Relaxed surfaces of MnO2Cu4 (R-3)

Miller indices refer to the conventional cell with roughly a = 5.1 Å, c = 29.9 Å. A slab's termination, or an adsorbate's site, needn't be the most stable one. Unless it was free, the lattice is the bulk crystal's, which may come from another functional.

A (0001) slab (24 Cu, 6 Mn and 12 O atoms, net moment 0.2 μB), relaxed in r2SCAN with the first 17 atoms held:
42
Lattice="5.1161 0 0 -2.5581 4.4307 0 0 0 32.4196" pbc="T T F"
Cu 0 1.477 13.204
Cu 2.558 1.477 13.204
Cu -1.279 3.692 13.204
Cu 1.279 3.692 13.204
Cu 3.802 0.677 15.244
Cu 1.243 0.799 15.244
Cu 0 2.954 15.163
Cu 2.629 2.955 15.244
O 3.493 0.141 17.176
O 0.934 1.335 17.176
O 3.248 2.954 17.176
Mn 0 0 18.221
Mn 2.558 1.477 18.222
Mn 0 2.954 18.222
O 1.624 0.141 19.267
O 4.182 1.336 19.267
O 1.869 2.953 19.267
O 3.305 0.001 7.339
O 0.906 1.569 7.339
O 3.463 2.861 7.339
Mn 0 0 8.115
Mn 2.558 1.477 8.237
Mn 0 2.954 8.237
O -0.894 1.549 9.297
O 1.663 2.882 9.297
O -0.769 4.43 9.297
Cu 0 0 11.198
Cu -1.242 2.154 11.176
Cu 1.314 2.278 11.176
Cu -0.072 4.429 11.176
Cu 1.32 0.673 21.188
Cu 3.873 0.806 21.188
Cu 2.481 2.951 21.188
Cu 0 2.954 21.286
Cu 0 0 23.196
Cu 2.584 0.015 23.225
Cu 1.279 2.185 23.225
Cu 3.811 2.23 23.225
Cu -0.008 1.474 25.235
Cu -1.277 3.7 25.235
Cu 1.285 3.687 25.235
Cu 2.558 1.477 25.258
